Relaxed structures from a DFT study of an O vacancy near the interface of amorphous HfO2 on amorphous InGa3Zn2O8

They can include metastable forms and reference structures, such as a clean host or a free molecule. Learned potentials proposed many of the starting structures, and made any amorphous part.

A periodic cell (Ga30Hf40In10O159Zn20, charge +2), relaxed in r2SCAN:
259
Lattice="11 0 0 0 11 0 0 0 25.96" pbc="T T T"
O 8.196 1.151 0.052
Ga 1.138 4.826 0.081
O 5.734 8.765 0.272
O 0.557 1.22 0.406
Ga 1.715 9.31 0.395
O 4.13 -0.001 0.626
O 4.352 5.693 0.741
O 0.333 8.087 0.669
O 3.236 8.337 0.829
Zn 4.71 1.832 0.969
O 9.677 6.169 0.971
In 9.715 2.321 1.116
O 7.894 9.452 1.283
In 9.98 9.756 1.559
Zn 7.449 0.368 1.668
O 1.487 5.581 1.659
O 7.086 5.892 1.671
Zn 6.865 7.828 1.66
Ga 4.557 9.56 1.802
O 1.137 10.264 1.934
Zn 5.544 4.688 2.023
Ga 1.376 1.198 2.139
O 3.086 1.874 2.24
O 5.673 2.783 2.324
Ga 0.215 6.951 2.276
O 8.599 3.5 2.442
In 3.248 6.595 2.415
O 9.366 0.579 2.485
Ga 8.777 5.334 2.48
O 0.317 2.706 2.619
O 5.12 7.887 2.807
O 5.968 10.962 2.845
O 1.681 7.778 3.114
O 10.05 8.374 3.113
O 10.446 5.653 3.444
O 3.57 10.002 3.397
Zn 7.175 2.799 3.503
Zn 3.198 3.296 3.476
O 4.222 4.971 3.528
Zn 4.227 0.808 3.626
Ga 1.774 9.557 3.652
Ga 0.329 4.112 3.84
O 1.133 0.533 4.069
O 8.004 5.926 4.162
In 10.103 1.158 4.402
Ga 6.812 10.566 4.442
In 8.877 7.723 4.61
O 1.95 4.281 4.687
Ga 5.287 7.811 4.657
O 7.022 8.778 4.66
O 8.067 0.896 4.912
O 3.387 6.996 4.949
O 3.639 1.958 5.08
O 10.265 3.146 5.055
O 6.561 3.45 5.158
Ga 3.485 5.208 5.308
Ga 7.121 5.111 5.546
O 1.565 9.3 5.524
O 5.817 6.389 5.709
O 5.833 0.257 5.854
In 1.87 1.135 5.986
Zn 4.976 2.84 6.199
Ga 2.731 8.105 6.235
O 10.746 0.323 6.449
O 4.573 8.699 6.359
O 9.724 7.888 6.461
Ga 7.455 1.128 6.71
Zn 10.979 9.341 6.678
Ga 10.476 3.442 6.84
O 4.056 4.486 6.895
Ga 4.783 10.39 7.08
O 7.942 5.192 7.22
O 1.047 2.565 7.301
O 3.043 10.989 7.342
O 10.547 5.164 7.394
Zn 5.678 7.252 7.4
O 9.082 2.337 7.524
O 6.286 2.288 7.559
Ga 9.114 6.612 7.672
O 8.309 10.763 7.73
O 2.012 7.48 7.781
Ga 9.917 0.655 8.154
O 7.422 7.656 8.218
Zn 0.92 5.921 8.397
In 7.689 3.609 8.65
O 0.399 9.851 8.619
O 5.807 10.436 8.571
Ga 4.215 4.672 8.833
Ga 7.461 9.445 8.84
O 4.564 6.667 8.875
Ga 2.215 10.342 8.888
Zn 1.787 2.659 9.004
Zn 5.49 1.519 9.189
O 3.784 2.864 9.157
O 10.209 6.948 9.238
Ga 2.886 7.409 9.495
O 6.031 4.633 9.591
O 2.403 5.49 9.646
O 3.495 9.198 9.551
O 1.974 0.779 9.954
O 9.924 1.026 9.991
Ga 10.732 8.744 10.019
O 7.197 2.066 10.069
O 8.951 9.372 10.109
In 6.338 6.662 10.188
O 8.87 4.198 10.415
O 6.432 8.863 10.464
O 1.356 7.885 10.608
O 1.153 3.156 10.743
Ga 9.561 5.901 10.702
Ga 4.868 9.899 10.685
O 4.867 0.714 10.799
Ga 8.338 0.959 10.998
Zn 0.495 0.491 11.114
In 3.328 2.005 11.205
O 8.155 6.9 11.187
Zn 7.232 3.504 11.518
Ga 1.867 4.794 11.455
O 3.583 4.03 11.695
O 10.981 5.335 11.7
Ga 7.959 8.85 11.675
O 5.073 6.699 11.849
O 0.088 9.639 11.855
In 10.273 3.187 12.026
O 7.725 10.718 12.207
O 4.486 9.354 12.376
O 8.366 2.143 12.486
Ga 4.765 5.077 12.533
Ga 1.146 8.072 12.5
O 10.982 1.325 12.792
O 2.124 6.35 12.831
O 2.808 0.961 12.923
O 6.305 4.188 12.976
Zn 5.694 8.069 13.167
O 1.307 3.749 13.303
O 10.597 7.418 13.405
O 7.587 8.289 13.367
Zn 10.392 10.471 13.46
Zn 3.474 10.255 13.619
O 9.73 4.22 13.86
Hf 0.27 5.538 13.888
Hf 7.438 0.851 14.081
Hf 1.552 1.958 14.097
O 2.107 8.645 14.072
O 4.352 5.261 14.387
Zn 8.935 7.486 14.48
O 5.736 2.073 14.705
Hf 3.201 6.935 14.7
O 8.959 10.731 14.737
Hf 5.831 4.06 15.031
O 4.935 7.967 14.953
O 0.591 10.908 15.05
O 6.145 10.657 15.232
O 8.455 2.182 15.361
O 1.706 5.655 15.369
O 3.004 2.419 15.508
O 3.351 10.585 15.516
O 7.412 5.091 15.642
O 0.333 2.333 15.712
O 10.141 5.962 15.66
Hf 9.222 4.097 15.877
Hf 9.96 0.92 16.106
Hf 4.623 1.018 16.106
O 7.982 7.917 16.101
Hf 1.608 9.512 16.118
Hf 6.191 8.901 16.364
O 2.713 7.681 16.594
O 0.04 8.163 16.652
O 5.468 4.027 17.036
Hf 0.76 6.263 17.067
Hf 1.848 3.027 17.155
O 0.005 4.143 17.152
O 5.51 7.241 17.541
O 10.189 10.446 17.483
O 6.009 1.273 17.587
Hf 9.183 8.584 17.625
O 8.489 4.357 17.826
Hf 6.845 5.664 17.77
O 7.547 9.783 17.791
O 3.554 1.918 17.891
O 9.551 1.894 17.909
O 4.982 9.776 17.869
O 2.233 10.078 17.882
O 2.251 4.858 18.017
Hf 3.716 8.134 18.415
O 1.097 1.76 18.524
O 8.245 6.96 18.636
Hf 5.344 2.883 18.788
O 10.803 5.804 18.887
Hf 10.074 3.698 18.972
O 1.682 7.543 18.979
Hf 6.443 10.948 19.137
Hf 2.731 0.51 19.284
Hf 10.117 0.457 19.255
O 6.124 4.837 19.444
O 10.16 8.505 19.462
O 3.878 6.509 19.684
O 6.977 2.193 19.825
Hf 1.827 5.651 19.904
O 4.702 0.944 19.979
O 3.305 9.446 20.089
O 0.838 10.809 20.144
O 8.373 10.831 20.078
Hf 9.486 6.649 20.239
O 0.8 3.91 20.312
O 4.241 3.438 20.418
O 9.922 2.109 20.493
O 9.016 4.652 20.536
Hf 1.01 8.808 20.499
O 6.169 9.624 20.739
O 2.426 1.581 21.133
Hf 4.787 5.317 21.146
O 0.371 6.79 21.265
Hf 7.647 3.3 21.355
Hf 0.645 2.317 21.538
O 8.242 7.598 21.542
O 2.681 5.578 21.728
Hf 8.082 9.618 21.716
Hf 4.436 9.024 21.834
O 10.29 9.52 21.817
Hf 4.286 1.971 21.955
O 6.719 4.968 22.052
O 5.258 7.125 22.061
O 2.299 8.409 22.103
O 4.391 10.925 22.498
O 6.29 2.138 22.557
O 4.298 3.939 22.873
O 8.734 2.79 23.007
Hf 1.605 6.747 23.031
Hf 7.102 6.793 23.078
O 0.402 0.945 23.204
O 0.598 3.424 23.206
O 6.782 8.869 23.258
O 8.608 10.642 23.417
O 9.027 5.947 23.6
Hf 10.689 10.12 23.647
O 0.278 8.157 23.869
O 3.221 1.629 23.972
Hf 9.784 4.177 24.04
O 4.114 8.847 23.984
O 3.061 6.245 24.391
Hf 7.119 2.094 24.469
Hf 4.003 10.802 24.525
O 0.369 5.758 24.611
O 5.805 5.958 24.593
Hf 1.347 2.004 24.696
O 6.112 0.227 24.754
Hf 4.207 4.398 24.752
O 1.847 10.359 24.858
Hf 7.5 9.685 25.043
O 7.91 7.541 25.072
Hf 9.966 7.284 25.196
O 8.132 3.812 25.254
Hf 4.459 7.407 25.347
O 5.476 2.933 25.387
O 9.646 9.51 25.364
O 2.458 3.654 25.483
O 10.798 3.498 25.692
Zn 7.387 5.498 25.77

A periodic cell (Ga30Hf40In10O159Zn20), relaxed in r2SCAN:
259
Lattice="11 0 0 0 11 0 0 0 25.96" pbc="T T T"
Ga 0.872 4.839 0.192
O 0.613 1.279 0.393
Ga 1.837 9.315 0.54
O 4.544 5.721 0.729
O 0.632 7.958 0.736
O 4.313 10.987 0.654
O 3.493 8.454 0.898
Zn 4.762 1.897 0.984
O 10.256 5.824 0.96
In 9.73 2.448 1.124
O 7.646 9.951 1.286
Zn 7.263 0.86 1.692
O 1.828 5.479 1.686
O 7.236 5.896 1.738
In 9.759 9.866 1.716
Zn 7.129 7.961 1.789
O 1.025 10.287 1.968
Ga 1.38 1.256 2.141
Zn 5.741 4.587 2.105
Ga 4.586 9.757 2.055
O 3.14 1.998 2.176
O 6.201 2.637 2.152
Ga 0.483 6.767 2.268
O 9.19 7.901 2.345
O 0.581 2.981 2.389
In 3.475 6.744 2.417
O 9.357 0.817 2.482
O 8.874 3.704 2.606
Ga 8.918 5.589 2.615
Zn 2.636 3.825 2.69
O 5.249 8.057 2.836
O 5.804 0.085 2.961
O 1.725 7.849 3.118
O 4.236 4.905 3.367
O 3.469 10.156 3.486
O 10.622 5.723 3.555
Zn 4.109 1.047 3.684
Zn 7.542 2.807 3.674
Ga 1.712 9.647 3.706
Ga 0.178 4.005 3.901
O 1.164 0.644 4.071
O 8.217 6.223 4.305
In 9.046 8.223 4.522
Ga 6.725 10.687 4.485
In 10.034 0.627 4.558
O 1.918 4.215 4.566
Ga 5.385 7.892 4.708
O 6.999 8.921 4.739
O 7.958 1.072 4.927
O 3.44 6.903 4.868
O 10.294 2.862 5.041
O 6.585 3.659 5.064
Ga 3.465 5.052 5.154
O 3.7 1.982 5.252
Ga 7.24 5.28 5.509
O 1.546 9.249 5.532
O 5.852 6.444 5.706
O 5.838 0.268 5.988
In 1.896 1.303 5.997
Zn 5.074 2.953 6.147
Ga 2.718 8.002 6.14
O 4.516 8.696 6.353
O 9.738 7.922 6.497
O 10.842 0.331 6.607
Ga 7.424 1.132 6.78
Ga 10.439 3.388 6.794
O 4.046 4.539 6.844
Zn 0.019 9.318 6.75
Ga 4.71 10.386 7.111
O 1.069 2.689 7.318
O 10.523 5.137 7.286
O 7.924 5.213 7.254
O 2.989 0.01 7.363
Zn 5.638 7.243 7.405
O 9.076 2.326 7.575
O 6.294 2.362 7.566
Ga 9.121 6.613 7.613
O 1.996 7.439 7.724
O 8.295 10.775 7.778
Ga 9.906 0.65 8.226
O 7.375 7.656 8.236
Zn 0.912 5.865 8.286
O 5.757 10.421 8.61
In 7.68 3.634 8.663
O 0.395 9.816 8.69
Ga 4.194 4.673 8.776
Ga 7.429 9.431 8.849
O 4.527 6.663 8.88
Ga 2.19 10.354 8.897
Zn 1.763 2.666 9.03
Zn 5.452 1.552 9.174
O 3.765 2.874 9.153
O 10.197 6.894 9.218
Ga 2.837 7.398 9.453
O 6.001 4.636 9.587
O 2.358 5.466 9.599
O 3.452 9.189 9.569
O 1.945 0.787 9.977
Ga 10.709 8.685 10.025
O 9.904 1.018 10.055
O 7.173 2.054 10.068
O 8.936 9.338 10.122
In 6.318 6.661 10.174
O 8.856 4.167 10.438
O 6.416 8.852 10.484
O 1.335 7.837 10.612
Ga 9.546 5.875 10.685
Ga 4.855 9.903 10.672
O 4.841 0.725 10.789
O 1.127 3.151 10.77
Ga 8.29 0.938 11.012
Zn 0.487 0.449 11.151
In 3.31 2.011 11.214
O 8.139 6.868 11.186
Ga 1.839 4.819 11.414
Zn 7.208 3.479 11.531
O 3.537 4.04 11.691
O 10.969 5.329 11.694
Ga 7.946 8.812 11.684
O 5.074 6.703 11.858
O 0.076 9.61 11.859
In 10.26 3.145 12.014
O 7.688 10.686 12.213
O 4.505 9.382 12.386
O 8.333 2.112 12.498
Ga 4.735 5.081 12.517
Ga 1.135 8.051 12.5
O 10.969 1.296 12.828
O 2.104 6.332 12.824
O 2.802 0.947 12.929
O 6.235 4.136 12.966
Zn 5.684 8.073 13.186
O 1.281 3.73 13.342
O 10.585 7.418 13.41
O 7.588 8.256 13.381
Zn 10.358 10.409 13.468
Zn 3.454 10.232 13.638
O 9.703 4.199 13.807
Hf 0.243 5.527 13.873
Hf 7.408 0.809 14.083
Hf 1.553 1.949 14.101
O 2.106 8.628 14.062
O 4.297 5.252 14.367
Zn 8.919 7.469 14.53
O 5.722 2.027 14.692
Hf 3.176 6.93 14.707
O 8.911 10.674 14.737
Hf 5.734 4.02 15.031
O 4.915 7.953 14.966
O 0.517 10.784 15.054
O 8.465 2.136 15.336
O 6.117 10.619 15.269
O 1.658 5.676 15.365
O 3.029 2.449 15.496
O 3.297 10.586 15.534
O 7.322 5.067 15.586
O 10.068 5.956 15.616
O 0.4 2.18 15.768
Hf 9.127 4.091 15.801
Hf 9.933 0.844 16.109
Hf 4.599 0.997 16.107
O 7.948 7.885 16.154
Hf 1.563 9.463 16.153
Hf 6.163 8.864 16.42
O 2.7 7.675 16.601
O 10.992 8.112 16.704
O 5.403 3.928 17.015
O 10.954 4.117 17.05
Hf 0.682 6.209 17.077
Hf 1.825 2.988 17.151
O 5.472 7.18 17.542
O 10.115 10.382 17.507
O 5.944 1.2 17.61
O 8.434 4.265 17.712
Hf 9.133 8.491 17.739
Hf 6.846 5.626 17.79
O 9.51 1.826 17.891
O 3.491 1.871 17.891
O 4.941 9.704 17.93
O 7.49 9.697 17.898
O 2.145 10.098 17.896
O 2.182 4.822 18.013
Hf 3.684 8.075 18.43
O 1.035 1.789 18.571
O 8.236 6.84 18.674
Hf 5.277 2.839 18.794
Hf 10.051 3.638 18.893
O 10.75 5.756 18.902
O 1.652 7.507 18.98
Hf 6.4 10.929 19.212
Hf 10.066 0.414 19.26
Hf 2.666 0.499 19.319
O 6.055 4.774 19.401
O 10.134 8.428 19.541
O 3.834 6.457 19.677
O 6.914 2.09 19.794
Hf 1.78 5.615 19.918
O 4.624 0.923 19.992
O 3.249 9.411 20.093
O 8.353 10.798 20.12
O 0.773 10.781 20.177
O 0.718 3.901 20.331
O 8.842 4.515 20.25
O 4.18 3.431 20.423
Hf 9.464 6.484 20.436
O 9.843 2.079 20.477
Hf 0.969 8.763 20.507
O 6.135 9.727 20.926
O 2.356 1.602 21.138
Hf 4.746 5.309 21.164
Hf 7.635 3.225 21.288
O 0.409 6.782 21.265
O 8.055 7.664 21.31
Hf 0.553 2.293 21.538
O 2.658 5.573 21.743
Hf 8.097 9.606 21.794
Hf 4.368 9.028 21.86
O 10.262 9.47 21.913
Hf 4.212 1.996 21.988
O 6.645 4.876 21.962
O 5.294 7.159 22.018
O 2.284 8.424 22.152
O 6.232 2.123 22.503
O 9.144 5.683 22.461
O 4.224 10.949 22.516
O 4.245 3.954 22.893
Hf 7.242 6.641 22.936
O 8.703 2.793 22.962
O 0.471 3.456 23.146
Hf 1.632 6.744 23.07
O 0.431 0.915 23.234
O 7.19 8.678 23.474
O 8.665 10.732 23.488
Hf 10.656 10.135 23.722
Hf 9.651 4.372 23.89
O 0.303 8.183 23.935
O 3.163 1.7 24.022
O 4.287 8.911 24.012
Hf 7.11 2.19 24.407
O 3.107 6.337 24.403
O 0.314 5.768 24.512
O 5.807 5.926 24.459
Hf 3.927 10.852 24.55
O 6.081 0.29 24.673
Hf 1.262 2.151 24.681
O 8.486 6.547 24.717
Hf 4.143 4.455 24.776
O 1.936 10.28 24.96
O 8.021 3.924 25.074
Hf 7.476 9.921 25.121
Hf 4.65 7.43 25.334
O 5.421 2.978 25.392
Hf 10.2 7.336 25.392
O 10.678 3.477 25.547
O 2.331 3.798 25.479
O 9.61 9.402 25.509
Zn 7.217 5.491 25.833
O 8.213 1.288 25.904
O 6.315 8.33 25.95

A periodic cell (Ga30Hf40In10O159Zn20), relaxed in r2SCAN:
259
Lattice="11 0 0 0 11 0 0 0 25.96" pbc="T T T"
Ga 0.859 4.865 0.239
O 0.578 1.26 0.374
Ga 1.849 9.295 0.501
O 4.292 0 0.641
O 0.725 7.88 0.647
O 4.545 5.721 0.725
O 3.51 8.461 0.867
Zn 4.775 1.895 0.986
O 10.193 5.862 0.985
In 9.703 2.442 1.116
O 7.735 9.764 1.355
Zn 7.306 0.758 1.728
O 1.781 5.485 1.734
O 7.277 5.987 1.739
In 9.849 9.905 1.688
Zn 6.968 7.95 1.763
O 1.068 10.283 1.938
Ga 4.55 9.763 2.034
Ga 1.375 1.256 2.128
Zn 5.731 4.612 2.107
O 3.128 2.007 2.162
O 6.148 2.672 2.166
Ga 0.386 6.88 2.337
O 0.553 2.956 2.377
In 3.427 6.742 2.39
O 9.325 0.809 2.463
O 8.8 3.676 2.571
Ga 8.944 5.529 2.627
O 9.759 8.016 2.585
Zn 2.639 3.838 2.67
O 5.191 8.055 2.834
O 5.835 0.074 2.916
O 1.756 7.885 3.1
O 4.228 4.933 3.362
O 3.496 10.185 3.496
O 10.63 5.645 3.571
Zn 4.121 1.081 3.662
Zn 7.494 2.779 3.671
Ga 1.739 9.67 3.712
Ga 0.212 3.956 3.915
O 1.164 0.628 4.059
O 8.219 6.261 4.27
Ga 6.725 10.686 4.473
In 10.008 0.526 4.588
O 1.949 4.151 4.574
In 9.038 8.252 4.58
Ga 5.344 7.895 4.706
O 6.979 8.91 4.684
O 7.928 1.103 4.91
O 3.42 6.898 4.886
O 10.311 2.819 5.044
O 6.577 3.696 5.052
Ga 3.465 5.051 5.152
O 3.728 1.966 5.26
Ga 7.25 5.309 5.487
O 1.532 9.239 5.528
O 5.858 6.463 5.699
O 5.844 0.245 5.982
In 1.893 1.34 5.982
Zn 5.082 2.976 6.142
Ga 2.702 8 6.152
O 4.502 8.698 6.354
O 9.753 7.931 6.518
O 10.877 0.36 6.654
Ga 7.415 1.131 6.77
Ga 10.442 3.389 6.783
O 4.051 4.55 6.846
Zn 0.027 9.346 6.772
Ga 4.699 10.392 7.108
O 7.922 5.228 7.238
O 1.094 2.741 7.308
O 10.518 5.141 7.285
O 2.981 0.021 7.356
Zn 5.634 7.246 7.403
O 9.077 2.343 7.578
O 6.293 2.365 7.558
Ga 9.127 6.613 7.621
O 1.986 7.439 7.737
O 8.298 10.787 7.775
Ga 9.899 0.677 8.237
O 7.374 7.665 8.231
Zn 0.913 5.854 8.286
O 5.754 10.428 8.603
In 7.678 3.643 8.652
O 0.404 9.807 8.707
Ga 4.192 4.678 8.776
Ga 7.427 9.439 8.846
O 4.524 6.67 8.881
Ga 2.19 10.363 8.893
Zn 1.761 2.668 9.028
Zn 5.449 1.556 9.169
O 3.767 2.878 9.155
O 10.196 6.894 9.225
Ga 2.833 7.404 9.458
O 6.003 4.643 9.582
O 2.36 5.467 9.601
O 3.449 9.195 9.57
O 1.943 0.795 9.977
Ga 10.709 8.681 10.031
O 9.899 1.028 10.066
O 7.171 2.061 10.062
O 8.935 9.343 10.121
In 6.316 6.669 10.171
O 8.852 4.171 10.436
O 6.415 8.859 10.481
O 1.335 7.833 10.621
Ga 9.543 5.877 10.69
Ga 4.852 9.908 10.67
O 4.842 0.729 10.788
O 1.125 3.154 10.77
Ga 8.281 0.945 11.014
Zn 0.487 0.448 11.152
In 3.31 2.014 11.212
O 8.135 6.872 11.187
Ga 1.837 4.821 11.412
Zn 7.204 3.486 11.524
O 3.535 4.042 11.694
O 10.967 5.33 11.696
Ga 7.945 8.817 11.682
O 5.074 6.706 11.858
O 0.074 9.611 11.862
In 10.258 3.144 12.01
O 7.685 10.691 12.216
O 4.506 9.386 12.386
O 8.326 2.118 12.5
Ga 4.734 5.084 12.516
Ga 1.135 8.054 12.504
O 10.968 1.298 12.831
O 2.104 6.332 12.827
O 2.801 0.95 12.927
O 6.232 4.136 12.965
Zn 5.685 8.077 13.186
O 1.281 3.731 13.344
O 10.585 7.42 13.411
O 7.588 8.262 13.38
Zn 10.353 10.412 13.469
Zn 3.456 10.237 13.636
O 9.702 4.2 13.805
Hf 0.243 5.528 13.871
Hf 7.408 0.814 14.084
Hf 1.553 1.952 14.101
O 2.107 8.632 14.063
O 4.296 5.254 14.367
Zn 8.919 7.476 14.529
O 5.722 2.028 14.694
Hf 3.176 6.931 14.705
O 8.908 10.677 14.741
Hf 5.731 4.022 15.029
O 4.914 7.956 14.966
O 0.51 10.78 15.056
O 8.466 2.139 15.339
O 6.117 10.623 15.274
O 1.657 5.678 15.365
O 3.03 2.453 15.496
O 3.297 10.592 15.531
O 7.318 5.072 15.582
O 10.066 5.96 15.614
O 0.404 2.173 15.771
Hf 9.122 4.096 15.796
Hf 9.931 0.844 16.113
Hf 4.599 1 16.11
Hf 1.565 9.465 16.148
O 7.947 7.89 16.153
Hf 6.162 8.867 16.421
O 2.699 7.677 16.598
O 10.99 8.117 16.703
O 5.404 3.925 17.015
O 10.951 4.117 17.044
Hf 1.825 2.99 17.15
Hf 0.679 6.213 17.073
O 5.468 7.181 17.539
O 10.108 10.384 17.515
O 5.946 1.199 17.617
O 8.429 4.265 17.707
Hf 9.131 8.493 17.741
Hf 6.842 5.628 17.788
O 9.505 1.826 17.898
O 3.49 1.874 17.892
O 4.941 9.705 17.934
O 7.486 9.695 17.905
O 2.147 10.105 17.89
O 2.182 4.825 18.011
Hf 3.682 8.079 18.426
O 1.031 1.795 18.573
O 8.231 6.84 18.673
Hf 5.279 2.841 18.796
Hf 10.047 3.637 18.887
O 10.745 5.756 18.894
O 1.648 7.507 18.973
Hf 6.398 10.928 19.219
Hf 10.064 0.416 19.268
Hf 2.66 0.503 19.318
O 6.044 4.783 19.398
O 10.132 8.423 19.541
O 3.835 6.471 19.686
O 6.911 2.093 19.807
Hf 1.777 5.616 19.91
O 4.62 0.923 19.995
O 3.244 9.414 20.088
O 8.35 10.799 20.125
O 8.83 4.508 20.239
O 0.777 10.777 20.168
O 0.708 3.909 20.33
O 4.18 3.432 20.423
Hf 9.461 6.475 20.429
O 9.837 2.081 20.492
Hf 0.967 8.76 20.501
O 6.14 9.726 20.943
O 2.346 1.614 21.138
Hf 4.745 5.31 21.163
Hf 7.644 3.219 21.301
O 0.406 6.775 21.256
O 8.062 7.661 21.314
Hf 0.547 2.312 21.549
O 2.654 5.559 21.734
Hf 8.11 9.604 21.801
Hf 4.361 9.024 21.85
O 10.267 9.491 21.9
Hf 4.205 1.997 21.984
O 6.644 4.868 21.964
O 5.302 7.156 22.032
O 2.283 8.404 22.14
O 9.147 5.658 22.448
O 6.227 2.113 22.513
O 4.202 10.948 22.503
O 4.242 3.953 22.892
Hf 7.256 6.627 22.934
O 8.686 2.8 22.996
Hf 1.621 6.726 23.057
O 0.431 0.932 23.235
O 0.452 3.472 23.162
O 7.255 8.656 23.504
O 8.678 10.736 23.496
Hf 10.676 10.14 23.715
Hf 9.63 4.385 23.93
O 0.281 8.167 23.885
O 3.153 1.707 24.026
O 4.268 8.907 23.986
Hf 7.099 2.148 24.412
O 3.11 6.318 24.381
O 0.321 5.76 24.529
O 5.828 5.914 24.474
Hf 3.915 10.85 24.535
O 6.071 0.25 24.653
Hf 1.253 2.173 24.69
O 8.517 6.453 24.706
Hf 4.137 4.436 24.778
O 1.92 10.268 24.922
Hf 7.496 9.915 25.138
O 8.041 3.844 25.167
Hf 4.634 7.419 25.296
O 5.421 2.955 25.372
Hf 10.219 7.333 25.375
O 2.326 3.809 25.501
O 9.645 9.393 25.508
O 10.682 3.494 25.576
Zn 7.23 5.447 25.85
O 8.159 1.161 25.926
O 6.258 8.386 25.916
